Computed properties of NaMgHI2 (P2/m)

NaMgHI2 was built from NaMgHCl2 (P2/m; itself a randomly generated crystal) by replacing Cl by I.

Method
The geometry is from PBEsol (VASP, 520 eV cutoff) under symmetry constraints. Single-point runs followed with the hybrid HSE06@PBE (GPAW) and r2SCAN (VASP). Values from the machine-learned potential SevenNet-0+D3(BJ) follow a separate relaxation.

Computing times, on virtual CPUs of a shared server
Method | k-points | One run
PBEsol (VASP) | 7×7×4 | not given
r2SCAN (VASP) | 7×7×4 | not given
HSE06@PBE (GPAW) | 4×4×2 | 44 s on 2 CPUs
SevenNet-0+D3(BJ) | n/a | under 1 s on 1 CPU
One run is the wall time to compute the 5-atom cell from scratch, at fixed geometry with those k-points, plus any analysis of its bands, orbitals and charges, which differs between methods.

A machine-learned potential finds that this structure, once disturbed, distorts and gains at least 23 meV per atom. The relaxed crystal lies within 0.1 Å of the higher symmetry Pmmm. In a test of crystals so near a higher symmetry, about one in twenty had stopped over 1 meV per atom short of its minimum. Spin-orbit coupling is left out of the properties listed below, though the crystal holds I. The formation energy's elemental references include the I2 molecule. In PBEsol, the conduction edge lies off the points of symmetry and was only roughly located, which at times puts the electron mass 10% or more off.

Structure
The crystal is monoclinic (P2/m). Its primitive cell in POSCAR format:
NaMgHI2
1.0
3.8636 0 0.1378
0 4.0765 0
-0.3456 0 8.1173
H Na Mg I
1 1 1 2
Direct
0 0.5 0
0 0.5 0.5
0.5 0.5 0
0.5028 0 0.2645
0.4972 0 0.7355

Mg has 2 H at 1.93 and 4 I at 2.96 Å.

Properties
Property | Method and value
Band gap (eV) | PBEsol gives 2.28, HSE06@PBE gives 3.21, r2SCAN gives 2.89
Formation energy (eV/atom) | PBEsol gives −0.890, SevenNet-0+D3(BJ) gives −1.011
Volume per atom (Å³) | PBEsol gives 25.61, SevenNet-0+D3(BJ) gives 24.42
Bulk modulus (GPa) | SevenNet-0+D3(BJ) gives 30
Harmonic-mean electron mass (m_e) | PBEsol gives 0.477
Harmonic-mean hole mass (m_e) | PBEsol gives 0.72

In PBEsol the gap is indirect; the valence edge is mainly I p.

Stability
At 0 K, PBEsol finds no imaginary vibration at the zone centre.